Relaxed structures from a DFT study of a vacancy of Mg in MgO (Fm-3m)

They can include metastable forms, forms that only their symmetry keeps from distorting, and reference structures, such as a clean host or a free molecule. Many lattices were held, and may come from another functional. Learned potentials proposed many of the starting structures, and made any amorphous part.

A supercell with the defect (79 Mg and 80 O atoms, charge +1, net moment 3 μB), relaxed in HSE06:
159
Lattice="4.2038 8.4076 -8.4076 8.4076 8.4076 4.2038 8.4076 -8.4076 4.2038" pbc="T T T"
Mg 4.221 6.303 -6.298
O 6.311 6.303 -6.307
Mg 8.411 6.302 -6.299
Mg 6.312 8.388 -6.317
O 8.406 8.41 -6.298
O 8.422 2.123 -4.2
Mg 10.505 2.103 -4.202
O 12.612 2.095 -4.2
Mg 4.197 4.205 -4.207
O 6.305 4.214 -4.205
Mg 8.413 4.206 -4.202
O 10.518 4.207 -4.196
O 4.194 6.303 -4.213
Mg 6.305 6.293 -4.204
O 8.417 6.303 -4.195
Mg 10.518 6.304 -4.204
O 6.305 8.373 -4.204
Mg 8.421 8.386 -4.201
O 10.51 8.409 -4.197
O 8.383 10.515 -4.202
Mg 10.518 10.501 -4.202
O 10.498 12.638 -4.205
O 14.711 6.287 -2.194
O 8.402 -0.008 -2.11
Mg 10.496 -0.001 -2.108
O 12.613 -0.004 -2.106
O 2.102 2.093 -2.11
Mg 4.212 2.103 -2.105
O 6.304 2.119 -2.09
Mg 8.396 2.105 -2.102
O 10.513 2.103 -2.096
Mg 12.612 2.1 -2.109
O 14.712 2.115 -2.074
O 4.199 4.206 -2.106
Mg 6.3 4.204 -2.1
O 8.411 4.213 -2.093
Mg 10.512 4.206 -2.106
O 12.621 4.208 -2.087
Mg 14.712 4.242 -2.142
O 16.803 4.21 -2.087
O 6.3 6.303 -2.102
Mg 8.39 6.303 -2.11
O 10.529 6.305 -2.071
Mg 12.658 6.308 -2.14
Mg 6.298 8.389 -2.091
O 8.404 8.403 -2.099
Mg 10.522 8.406 -2.097
O 12.616 8.399 -2.096
O 16.807 8.398 -2.093
Mg 8.406 10.507 -2.097
O 10.505 10.511 -2.109
Mg 12.622 10.513 -2.104
O 14.713 10.527 -2.115
Mg 16.805 10.511 -2.1
Mg 10.506 12.613 -2.098
O 12.607 12.62 -2.112
Mg 14.719 12.611 -2.105
Mg 14.712 8.368 -2.042
Mg 6.306 -2.099 0.042
O 8.41 -2.103 0.01
Mg 10.501 -2.104 -0.001
Mg 0.018 0.012 -0.003
O 2.11 0.001 -0.002
Mg 4.217 0.003 -0.003
O 6.305 0.002 0.005
Mg 8.395 0.003 -0.002
O 10.508 0.001 -0.009
Mg 12.597 -0.021 -0.004
Mg 14.713 1.964 0
Mg 2.106 2.102 -0.01
O 4.199 2.102 0.003
Mg 6.301 2.094 -0.008
O 8.409 2.108 0.001
Mg 10.499 2.094 -0.003
O 12.635 2.107 -0.003
Mg 4.2 4.2 -0.01
O 6.296 4.208 0.01
Mg 8.385 4.193 0
O 10.52 4.231 0
Mg 12.586 4.171 -0.002
O 14.715 4.199 0
Mg 16.839 4.172 0
Mg 6.286 6.305 0
O 8.371 6.308 0.006
Mg 10.379 6.315 -0.004
O 12.613 6.293 -0.003
O 16.813 6.295 0.001
Mg 19.047 6.315 0.003
Mg 8.388 8.419 0.002
O 10.525 8.381 -0.003
O 18.9 8.381 0.002
Mg 12.672 8.451 -0.002
O 14.713 8.534 -0.001
Mg 16.753 8.451 0.001
Mg 10.513 10.511 -0.003
O 12.596 10.531 -0.005
Mg 14.713 10.545 -0.001
Mg 14.713 8.369 2.04
O 4.208 -4.202 2.105
Mg 6.305 -4.211 2.11
O 8.407 -4.211 2.101
Mg 10.508 -4.211 2.092
O 6.306 -2.101 2.111
Mg 8.407 -2.101 2.101
O 10.508 -2.101 2.091
Mg 12.607 -2.106 2.094
Mg 6.308 0.004 2.106
O 8.407 0.006 2.101
Mg 10.506 0.004 2.097
O 12.612 0.002 2.093
Mg 4.202 2.102 2.096
O 6.299 2.109 2.111
Mg 8.407 2.103 2.101
O 10.514 2.109 2.091
Mg 12.612 2.101 2.107
O 14.713 2.114 2.074
Mg 6.296 4.205 2.098
O 8.407 4.214 2.101
Mg 10.517 4.205 2.104
O 12.623 4.21 2.085
Mg 14.714 4.238 2.141
O 16.805 4.208 2.087
O 6.28 6.305 2.134
Mg 8.407 6.308 2.101
O 10.533 6.305 2.069
Mg 12.66 6.307 2.135
Mg 16.77 6.308 2.139
O 18.898 6.305 2.071
O 8.407 8.398 2.102
Mg 10.527 8.408 2.094
O 12.618 8.397 2.091
O 14.715 6.286 2.187
Mg 8.408 -4.208 4.194
O 10.508 -4.216 4.186
O 8.403 -2.103 4.192
Mg 10.508 -2.098 4.161
O 12.612 -2.103 4.191
Mg 8.418 0.003 4.204
O 10.509 0.003 4.196
Mg 12.597 0.003 4.205
O 14.704 0.001 4.205
O 8.404 2.108 4.201
Mg 10.513 2.094 4.21
O 12.615 2.102 4.199
Mg 14.707 2.102 4.213
O 16.814 2.095 4.199
Mg 8.429 4.193 4.202
O 10.518 4.208 4.193
Mg 12.613 4.2 4.214
O 14.715 4.192 4.219
Mg 16.814 4.2 4.212
O 18.908 4.207 4.195
O 8.443 6.308 4.197
Mg 10.528 6.305 4.203
O 12.611 6.304 4.214
Mg 12.559 -2.1 6.27
Mg 14.695 0 6.313
O 14.712 2.093 6.313
Mg 16.815 2.097 6.305
